Relaxed structures: P63/mmc Zr3Al3C5(0001) on Pm-3m HfRu(111)

7 cells of Zr3Al3C5(0001) on 4 of HfRu(111), with [41-50] along [10-1]; the film is strained by +2.9% and +2.9% in the plane and −1.5% along its normal. The learned potential PET-MAD placed the film on the substrate, for up to three pairs of terminations. DFT then relaxed up to 6 Å on each side of the interface, with the rest of the substrate held and the rest of the film rigid, and the same atoms of each slab alone.

The interface (21 Al, 35 C, 28 Hf, 28 Ru and 21 Zr atoms), relaxed in r2SCAN+rVV10:
133
Lattice="9.1059 0 0 -4.553 7.886 0 0 0 38.4" pbc="T T F"
Hf 0.002 2.626 6.598
Hf 4.555 2.626 6.598
Hf -2.274 6.569 6.598
Hf 2.279 6.569 6.598
Ru 2.28 1.313 7.521
Ru 6.833 1.313 7.521
Ru 0.003 5.256 7.521
Ru 4.556 5.256 7.521
Hf -2.275 3.941 8.283
Hf 2.278 3.941 8.283
Hf -4.552 7.884 8.283
Hf 0.001 7.884 8.283
Ru 0.001 2.628 9.265
Ru 4.554 2.628 9.265
Ru -2.276 6.571 9.265
Ru 2.277 6.571 9.265
Hf 2.277 1.313 10.197
Hf 6.83 1.313 10.197
Hf 0.001 5.256 10.197
Hf 4.554 5.256 10.197
Ru 0 0 11.145
Ru 4.553 0 11.145
Ru -2.276 3.942 11.145
Ru 2.277 3.942 11.145
Hf 0 2.629 12.088
Hf 4.553 2.629 12.088
Hf -2.277 6.572 12.088
Hf 2.276 6.572 12.088
Ru 2.276 1.314 13.017
Ru 6.829 1.314 13.017
Ru 0 5.257 13.017
Ru 4.553 5.257 13.017
Hf -2.276 3.948 13.942
Hf 0.023 0.018 13.961
Hf 4.527 0.009 13.96
Hf 2.281 3.915 13.96
Ru 2.274 6.573 14.787
Ru 0.006 2.635 14.878
Ru 4.556 2.625 14.877
Ru -2.285 6.573 14.88
Hf 6.821 1.373 15.775
Hf -0.04 5.219 15.787
Hf 4.599 5.242 15.785
Hf 2.28 1.315 15.902
Ru 4.449 0.002 16.717
Ru 0.057 0.092 16.719
Ru -2.275 3.947 16.708
Ru 2.33 3.858 16.715
Hf 2.269 6.597 17.389
Hf -0.025 2.603 17.816
Hf 4.547 2.662 17.805
Hf -2.247 6.555 17.809
Ru 6.636 1.072 18.383
Ru 0.345 5.237 18.4
Ru 4.384 5.567 18.409
Ru 2.287 1.317 18.911
Al 4.513 0.118 19.471
Al 2.179 3.834 19.487
Al -4.365 7.839 19.519
Al 2.276 6.564 20.119
Al 7.508 2.215 20.217
Al 4.996 4.209 20.21
Al -1.127 5.391 20.209
C -1.632 7.327 20.634
C 6.238 0.566 20.716
C 0.316 1.671 20.672
C 3.56 2.819 20.654
C 0.933 5.121 20.736
C 4.199 6.13 20.729
C 6.826 3.944 20.98
Zr 2.276 1.31 22.02
Zr 8.155 0.167 22.273
Zr 5.508 2.389 22.275
Zr -0.274 3.567 22.272
Zr 2.898 4.677 22.275
Zr -2.959 5.851 22.278
Zr 0.329 6.969 22.271
C 4.209 0.93 23.468
C 7.497 2.044 23.508
C 1.635 3.171 23.473
C 4.853 4.303 23.505
C -0.977 5.467 23.509
C 2.273 6.567 23.485
C -3.575 7.708 23.473
Zr 0.338 1.682 24.841
Zr 3.564 2.801 24.841
Zr -1.636 7.329 24.838
Zr 6.184 0.563 24.868
Zr 6.827 3.937 24.857
Zr 0.963 5.07 24.866
Zr 4.222 6.181 24.866
C 8.126 0.178 26.231
C 2.272 1.305 26.231
C 5.524 2.431 26.231
C -0.329 3.558 26.231
C 2.923 4.685 26.231
C -2.931 5.811 26.231
C 0.321 6.938 26.231
Zr 4.224 0.929 27.458
Zr 7.477 2.056 27.458
Zr 1.623 3.183 27.458
Zr 4.875 4.309 27.458
Zr -0.979 5.436 27.458
Zr 2.273 6.562 27.458
Zr -3.581 7.689 27.458
C 6.174 0.555 28.872
C 0.32 1.681 28.872
C 3.572 2.808 28.872
C 6.824 3.934 28.872
C 0.971 5.061 28.872
C 4.223 6.188 28.872
C -1.631 7.314 28.872
Al 8.125 0.18 29.732
Al 2.271 1.306 29.732
Al 5.523 2.433 29.732
Al -0.331 3.56 29.732
Al 2.922 4.686 29.732
Al -2.932 5.813 29.732
Al 0.32 6.939 29.732
C 8.127 0.174 31.696
C 2.273 1.3 31.696
C 5.525 2.427 31.696
C -0.329 3.553 31.696
C 2.923 4.68 31.696
C -2.93 5.807 31.696
C 0.322 6.933 31.696
Al 6.175 0.55 31.863
Al 0.321 1.677 31.863
Al 3.573 2.803 31.863
Al 6.825 3.93 31.863
Al 0.971 5.056 31.863
Al 4.223 6.183 31.863
Al -1.631 7.31 31.863

The strained slab of P63/mmc Zr3Al3C5(0001) alone (21 Al, 35 C and 21 Zr atoms), relaxed in r2SCAN+rVV10:
77
Lattice="9.1059 0 0 -4.553 7.886 0 0 0 25.6" pbc="T T F"
Al 4.22 0.942 6.916
Al 7.472 2.068 6.916
Al 1.618 3.195 6.916
Al 4.87 4.322 6.916
Al -0.984 5.448 6.916
Al 2.269 6.575 6.916
Al -3.585 7.701 6.916
C 6.171 0.566 7.362
C 0.317 1.692 7.362
C 3.569 2.819 7.362
C 6.821 3.945 7.362
C 0.967 5.072 7.362
C 4.219 6.198 7.362
C -1.634 7.325 7.362
Zr 8.12 0.194 9.113
Zr 2.266 1.321 9.113
Zr 5.518 2.447 9.113
Zr -0.335 3.574 9.113
Zr 2.917 4.701 9.113
Zr -2.937 5.827 9.113
Zr 0.315 6.954 9.113
C 4.22 0.946 10.281
C 7.472 2.072 10.281
C 1.618 3.199 10.281
C 4.87 4.325 10.281
C -0.984 5.452 10.281
C 2.269 6.579 10.281
C -3.585 7.705 10.281
Zr 6.17 0.572 11.668
Zr 0.316 1.698 11.668
Zr 3.568 2.825 11.668
Zr 6.821 3.951 11.668
Zr 0.967 5.078 11.668
Zr 4.219 6.205 11.668
Zr -1.635 7.331 11.668
C 8.127 0.185 13.038
C 2.273 1.312 13.038
C 5.525 2.438 13.038
C -0.329 3.565 13.038
C 2.923 4.691 13.038
C -2.931 5.818 13.038
C 0.322 6.945 13.038
Zr 4.225 0.936 14.266
Zr 7.477 2.063 14.266
Zr 1.623 3.189 14.266
Zr 4.875 4.316 14.266
Zr -0.979 5.443 14.266
Zr 2.273 6.569 14.266
Zr -3.58 7.696 14.266
C 6.174 0.562 15.68
C 0.321 1.688 15.68
C 3.573 2.815 15.68
C 6.825 3.941 15.68
C 0.971 5.068 15.68
C 4.223 6.194 15.68
C -1.631 7.321 15.68
Al 8.125 0.187 16.539
Al 2.272 1.313 16.539
Al 5.524 2.44 16.539
Al -0.33 3.566 16.539
Al 2.922 4.693 16.539
Al -2.932 5.82 16.539
Al 0.32 6.946 16.539
C 8.127 0.181 18.503
C 2.273 1.307 18.503
C 5.525 2.434 18.503
C -0.328 3.56 18.503
C 2.924 4.687 18.503
C -2.93 5.813 18.503
C 0.322 6.94 18.503
Al 6.175 0.557 18.671
Al 0.321 1.684 18.671
Al 3.573 2.81 18.671
Al 6.825 3.937 18.671
Al 0.972 5.063 18.671
Al 4.224 6.19 18.671
Al -1.63 7.316 18.671

The interface (21 Al, 35 C, 28 Hf, 28 Ru and 21 Zr atoms), relaxed in r2SCAN+rVV10:
133
Lattice="9.1059 0 0 -4.553 7.886 0 0 0 38.4" pbc="T T F"
Hf 0.002 2.626 6.688
Hf 4.555 2.626 6.688
Hf -2.274 6.569 6.688
Hf 2.279 6.569 6.688
Ru 2.28 1.313 7.611
Ru 6.833 1.313 7.611
Ru 0.003 5.256 7.611
Ru 4.556 5.256 7.611
Hf -2.275 3.941 8.373
Hf 2.278 3.941 8.373
Hf -4.552 7.884 8.373
Hf 0.001 7.884 8.373
Ru 0.001 2.628 9.355
Ru 4.554 2.628 9.355
Ru -2.276 6.571 9.355
Ru 2.277 6.571 9.355
Hf 2.277 1.313 10.286
Hf 6.83 1.313 10.286
Hf 0.001 5.256 10.286
Hf 4.554 5.256 10.286
Ru 0 0 11.234
Ru 4.553 0 11.234
Ru -2.276 3.942 11.234
Ru 2.277 3.942 11.234
Hf 0 2.629 12.177
Hf 4.553 2.629 12.177
Hf -2.277 6.572 12.177
Hf 2.276 6.572 12.177
Ru 2.276 1.314 13.107
Ru 6.829 1.314 13.107
Ru 0 5.257 13.107
Ru 4.553 5.257 13.107
Hf -0.009 0.016 14.05
Hf 4.553 0 14.071
Hf -2.258 3.943 14.052
Hf 2.267 3.93 14.052
Ru 4.542 2.623 14.932
Ru -2.266 6.569 14.928
Ru 2.273 6.587 14.93
Ru -0.001 2.631 14.975
Hf 4.554 5.258 15.821
Hf 2.213 1.313 15.936
Hf 6.854 1.37 15.937
Hf 0.033 5.212 15.939
Ru 6.802 3.942 16.739
Ru 2.287 3.975 16.738
Ru -4.536 7.866 16.735
Ru 4.547 0.004 16.782
Hf 4.387 2.635 17.779
Hf -2.202 6.43 17.775
Hf 2.362 6.717 17.776
Hf -0.005 2.632 18.221
Ru 2.225 1.008 18.535
Ru 6.578 1.513 18.541
Ru 4.543 5.265 18.475
Ru 0.29 5.385 18.543
Al 4.55 0.007 19.575
C 3.891 1.901 20.093
C -1.313 6.373 20.093
C 1.968 7.515 20.093
C 0.74 0.876 20.248
C 7.218 2.87 20.247
C 1.15 4.153 20.247
Al 5.289 3.372 20.363
C 4.553 5.259 20.393
Al 2.55 5.572 20.367
Al -3.284 6.84 20.37
Al 7.924 1.023 20.535
Al 1.982 2.415 20.537
Al -0.802 4.461 20.537
Al 3.97 1.78 22.143
Al -1.247 6.495 22.143
Al 1.831 7.505 22.142
Al 0.738 0.789 22.258
Al 7.143 2.914 22.258
Al 1.228 4.191 22.258
Al 4.555 5.256 22.311
C 7.826 1.058 22.794
C 2 2.312 22.796
C 5.204 3.333 22.801
C -0.723 4.528 22.794
C 2.56 5.659 22.798
C -3.212 6.787 22.797
C 4.553 0.003 22.961
Zr 5.841 1.477 24.45
Zr 3.254 3.728 24.427
Zr -2.572 4.886 24.427
Zr 0.646 6.035 24.45
Zr 3.891 7.149 24.425
Zr 2.638 0.369 24.45
Zr 0.008 2.627 24.462
C 0.656 0.752 25.636
C 3.908 1.879 25.636
C 7.16 3.005 25.636
C 1.306 4.132 25.636
C 4.559 5.259 25.636
C -1.295 6.385 25.636
C 1.957 7.512 25.636
Zr 4.56 0.001 27.001
Zr 7.812 1.127 27.001
Zr 1.958 2.254 27.001
Zr 5.21 3.38 27.001
Zr -0.644 4.507 27.001
Zr 2.608 5.634 27.001
Zr -3.245 6.76 27.001
C 2.609 0.375 28.387
C 5.861 1.502 28.387
C 0.008 2.628 28.387
C 3.26 3.755 28.387
C -2.594 4.881 28.387
C 0.658 6.008 28.387
C 3.91 7.135 28.387
Zr 0.658 0.751 29.556
Zr 3.91 1.878 29.556
Zr 7.162 3.004 29.556
Zr 1.308 4.131 29.556
Zr 4.56 5.257 29.556
Zr -1.294 6.384 29.556
Zr 1.958 7.511 29.556
C 4.561 0.002 31.343
C 7.813 1.128 31.343
C 1.959 2.255 31.343
C 5.211 3.381 31.343
C -0.643 4.508 31.343
C 2.609 5.635 31.343
C -3.244 6.761 31.343
Al 2.608 0.376 31.733
Al 5.86 1.503 31.733
Al 0.006 2.63 31.733
Al 3.258 3.756 31.733
Al -2.596 4.883 31.733
Al 0.656 6.009 31.733
Al 3.909 7.136 31.733

The strained slab of P63/mmc Zr3Al3C5(0001) alone (21 Al, 35 C and 21 Zr atoms), relaxed in r2SCAN+rVV10:
77
Lattice="9.1059 0 0 -4.553 7.886 0 0 0 25.6" pbc="T T F"
Al 4.574 0.008 6.913
Al 7.827 1.134 6.913
Al 1.973 2.261 6.913
Al 5.225 3.388 6.913
Al -0.629 4.514 6.913
Al 2.623 5.641 6.913
Al -3.231 6.767 6.913
C 0.664 0.755 7.075
C 3.916 1.882 7.075
C 7.168 3.008 7.075
C 1.314 4.135 7.075
C 4.566 5.262 7.075
C -1.287 6.388 7.075
C 1.965 7.515 7.075
Al 0.662 0.754 9.039
Al 3.914 1.88 9.039
Al 7.167 3.007 9.039
Al 1.313 4.133 9.039
Al 4.565 5.26 9.039
Al -1.289 6.387 9.039
Al 1.963 7.513 9.039
C 7.821 1.125 9.907
C 1.967 2.251 9.907
C 5.219 3.378 9.907
C -0.635 4.504 9.907
C 2.617 5.631 9.907
C -3.236 6.757 9.907
C 0.016 7.884 9.907
Zr 2.602 0.389 11.314
Zr 5.854 1.516 11.314
Zr 0 2.642 11.314
Zr 3.253 3.769 11.314
Zr -2.601 4.895 11.314
Zr 0.651 6.022 11.314
Zr 3.903 7.148 11.314
C 0.658 0.756 12.599
C 3.91 1.883 12.599
C 7.162 3.009 12.599
C 1.308 4.136 12.599
C 4.56 5.263 12.599
C -1.294 6.389 12.599
C 1.958 7.516 12.599
Zr 4.561 0.005 13.965
Zr 7.813 1.131 13.965
Zr 1.96 2.258 13.965
Zr 5.212 3.384 13.965
Zr -0.642 4.511 13.965
Zr 2.61 5.638 13.965
Zr -3.244 6.764 13.965
C 2.611 0.379 15.35
C 5.863 1.506 15.35
C 0.009 2.632 15.35
C 3.261 3.759 15.35
C -2.593 4.886 15.35
C 0.659 6.012 15.35
C 3.912 7.139 15.35
Zr 0.659 0.755 16.52
Zr 3.911 1.882 16.52
Zr 7.163 3.008 16.52
Zr 1.31 4.135 16.52
Zr 4.562 5.261 16.52
Zr -1.292 6.388 16.52
Zr 1.96 7.515 16.52
C 4.562 0.006 18.307
C 7.814 1.132 18.307
C 1.96 2.259 18.307
C 5.213 3.385 18.307
C -0.641 4.512 18.307
C 2.611 5.639 18.307
C -3.243 6.765 18.307
Al 2.609 0.38 18.697
Al 5.861 1.507 18.697
Al 0.007 2.634 18.697
Al 3.26 3.76 18.697
Al -2.594 4.887 18.697
Al 0.658 6.013 18.697
Al 3.91 7.14 18.697

The interface (21 Al, 35 C, 28 Hf, 28 Ru and 21 Zr atoms), relaxed in r2SCAN+rVV10:
133
Lattice="9.1059 0 0 -4.553 7.886 0 0 0 38.4" pbc="T T F"
Ru 2.279 1.306 6.553
Ru 6.832 1.306 6.553
Ru 0.002 5.249 6.553
Ru 4.555 5.249 6.553
Hf 2.278 3.938 7.204
Hf 6.831 3.938 7.204
Hf 0.002 7.881 7.204
Hf 4.555 7.881 7.204
Ru 0.002 2.627 8.196
Ru 4.555 2.627 8.196
Ru -2.275 6.57 8.196
Ru 2.278 6.57 8.196
Hf 2.278 1.312 9.05
Hf 6.831 1.312 9.05
Hf 0.002 5.255 9.05
Hf 4.555 5.255 9.05
Ru 0.001 -0.001 10.018
Ru 4.554 -0.001 10.018
Ru -2.275 3.942 10.018
Ru 2.278 3.942 10.018
Hf 0.001 2.627 10.916
Hf 4.554 2.627 10.916
Hf -2.276 6.57 10.916
Hf 2.277 6.57 10.916
Ru 2.276 1.314 11.883
Ru 6.829 1.314 11.883
Ru 0 5.257 11.883
Ru 4.553 5.257 11.883
Hf 0 0 12.812
Hf 4.553 0 12.812
Hf -2.277 3.943 12.812
Hf 2.277 3.943 12.812
Ru -0.002 2.638 13.744
Ru 4.553 2.631 13.711
Ru -2.27 6.568 13.743
Ru 2.268 6.566 13.743
Hf 2.243 1.301 14.637
Hf 6.858 1.293 14.636
Hf 4.551 5.294 14.64
Hf 0 5.258 14.704
Ru 9.103 0 15.587
Ru -2.27 3.936 15.601
Ru 2.276 3.955 15.6
Ru -0.014 7.878 15.6
Hf 4.553 2.629 16.386
Hf -0.013 2.665 16.605
Hf -2.25 6.563 16.606
Hf 2.244 6.553 16.613
Ru 2.239 1.308 17.337
Ru 6.856 1.293 17.34
Ru 4.549 5.3 17.341
Ru -0.011 5.262 17.589
Hf -0.003 0.012 18.313
Hf 4.591 0.452 18.462
Hf 2.628 3.688 18.452
Hf 6.417 3.767 18.456
Al -1.327 6.189 19.647
Al -0.15 3.653 19.651
Al 1.468 5.95 19.653
Al 7.056 0.731 19.954
Al 1.641 1.418 19.959
Al 4.955 5.767 19.953
Al 4.547 2.639 20.202
C -0.438 1.879 20.649
C -2.715 7.334 20.641
C 5.2 0.811 20.74
C 2.648 2.977 20.747
C 5.81 4.113 20.737
C 3.152 6.571 20.651
C 0.003 5.269 20.948
Zr -0.005 0.012 22.129
Zr 3.295 1.106 22.287
Zr 6.513 2.324 22.281
Zr 0.707 3.398 22.273
Zr 3.841 4.504 22.28
Zr -1.976 5.589 22.273
Zr 1.259 6.819 22.275
C 7.165 0.414 23.5
C 1.314 1.487 23.507
C 4.548 2.639 23.515
C -1.288 3.761 23.517
C 1.946 4.908 23.52
C 5.176 6.016 23.509
C -0.668 7.134 23.514
Zr 5.212 0.771 24.886
Zr -0.638 1.876 24.856
Zr 2.606 3.003 24.884
Zr 5.843 4.149 24.882
Zr -0.001 5.265 24.886
Zr 3.256 6.406 24.857
Zr -2.617 7.518 24.854
C -0.002 0.014 26.251
C 3.25 1.141 26.251
C 6.503 2.267 26.251
C 0.649 3.394 26.251
C 3.901 4.52 26.251
C -1.953 5.647 26.251
C 1.299 6.774 26.251
Zr 7.154 0.389 27.479
Zr 1.3 1.516 27.479
Zr 4.552 2.642 27.479
Zr -1.302 3.769 27.479
Zr 1.95 4.895 27.479
Zr 5.202 6.022 27.479
Zr -0.652 7.148 27.479
C 5.202 0.766 28.893
C -0.652 1.893 28.893
C 2.6 3.02 28.893
C 5.852 4.146 28.893
C -0.001 5.273 28.893
C 3.251 6.399 28.893
C -2.603 7.526 28.893
Al -0.001 0.016 29.752
Al 3.251 1.142 29.752
Al 6.503 2.269 29.752
Al 0.649 3.396 29.752
Al 3.902 4.522 29.752
Al -1.952 5.649 29.752
Al 1.3 6.775 29.752
C -0.005 0.011 31.716
C 3.247 1.138 31.716
C 6.499 2.265 31.716
C 0.645 3.391 31.716
C 3.897 4.518 31.716
C -1.957 5.644 31.716
C 1.295 6.771 31.716
Al 5.198 0.764 31.884
Al -0.655 1.89 31.884
Al 2.597 3.017 31.884
Al 5.849 4.143 31.884
Al -0.005 5.27 31.884
Al 3.247 6.396 31.884
Al -2.607 7.523 31.884
